Relaxed surfaces of MoTa (Imma)

Miller indices refer to the conventional cell with roughly a = 3.2 Å, b = 4.5 Å, c = 9.2 Å. A slab's termination, or an adsorbate's site, needn't be the most stable one. Unless it was free, the lattice is the bulk crystal's, which may come from another functional.

A (001) slab (6 Mo and 6 Ta atoms), relaxed in r2SCAN:
12
Lattice="3.2173 0 0 0 4.4886 0 0 0 26.5698" pbc="T T F"
Ta 1.609 1.122 7.622
Mo 0 3.366 7.557
Ta 1.609 3.366 9.773
Mo 0 1.122 9.876
Mo 1.609 1.122 12.086
Ta 0 3.366 12.189
Ta 0 1.122 14.381
Mo 1.609 3.366 14.484
Mo 0 3.366 16.694
Ta 1.609 1.122 16.797
Ta 1.609 3.366 18.948
Mo 0 1.122 19.012

A (112) slab (14 Mo and 14 Ta atoms), relaxed in r2SCAN:
28
Lattice="5.3858 0 0 0.9094 5.4472 0 0 0 28.6141" pbc="T T F"
Ta 5.355 0.057 7.519
Mo 2.946 1.379 7.534
Mo 0.601 2.742 7.579
Ta 3.483 4.106 7.579
Ta 4.44 2.091 9.722
Mo 1.978 3.45 9.725
Ta 1.601 0.711 9.775
Mo 4.975 4.804 9.776
Mo 0.094 0.064 12.008
Ta 3.459 4.149 12.012
Mo 3.107 1.41 12.055
Ta 0.64 2.774 12.062
Ta 1.59 0.76 14.277
Mo 4.513 2.122 14.281
Mo 2.138 3.47 14.333
Ta 5.061 4.832 14.337
Mo 0.262 0.081 16.606
Ta 3.192 1.443 16.603
Ta 0.625 2.818 16.552
Mo 3.544 4.181 16.559
Mo 1.676 0.788 18.839
Ta 5.05 4.881 18.839
Mo 4.673 2.142 18.889
Ta 2.211 3.501 18.892
Ta 3.168 1.485 21.036
Mo 0.664 2.849 21.036
Ta 0.386 0.088 21.096
Mo 3.705 4.213 21.08

A (010) slab (14 Mo and 14 Ta atoms), relaxed in r2SCAN:
28
Lattice="3.2173 0 0 0 9.2483 0 0 0 28.3658" pbc="T T F"
Ta 1.609 1.087 7.487
Ta 0 3.537 7.487
Mo 1.609 5.861 7.536
Mo 0 8.011 7.536
Mo 0 1.201 9.662
Mo 1.609 3.423 9.662
Ta 0 5.734 9.699
Ta 1.609 8.139 9.699
Ta 1.609 1.105 11.933
Ta 0 3.519 11.933
Mo 1.609 5.829 11.948
Mo 0 8.043 11.948
Mo 0 1.212 14.183
Mo 1.609 3.412 14.183
Ta 0 5.72 14.183
Ta 1.609 8.152 14.183
Ta 1.609 1.105 16.433
Ta 0 3.519 16.433
Mo 1.609 5.829 16.418
Mo 0 8.043 16.418
Mo 0 1.201 18.704
Mo 1.609 3.423 18.704
Ta 0 5.734 18.667
Ta 1.609 8.139 18.667
Mo 1.609 5.861 20.83
Mo 0 8.011 20.83
Ta 1.609 1.087 20.879
Ta 0 3.537 20.879

A (110) slab (12 Mo and 12 Ta atoms), relaxed in r2SCAN:
24
Lattice="5.3858 0 0 -2.5545 4.7415 0 0 0 29.2823" pbc="T T F"
Ta 4.418 0.514 7.629
Mo 0.367 2.986 7.602
Mo 1.546 0.19 8.741
Ta 2.842 2.64 8.73
Ta 0.023 2.202 10.041
Mo 1.369 4.62 10.062
Mo 2.487 1.815 11.367
Ta -1.572 4.238 11.382
Mo -0.522 1.49 12.677
Ta 0.99 3.803 12.678
Ta 1.943 1.114 13.988
Mo 3.454 3.426 13.989
Ta 4.507 0.668 15.295
Mo 0.442 3.097 15.294
Mo 1.586 0.292 16.605
Ta 2.905 2.721 16.604
Ta 0.081 2.286 17.9
Mo 1.408 4.709 17.915
Mo 2.526 1.903 19.22
Ta -1.513 4.321 19.241
Mo -0.482 1.592 20.541
Ta 1.053 3.884 20.553
Ta 2.032 1.268 21.654
Mo -1.857 3.537 21.68
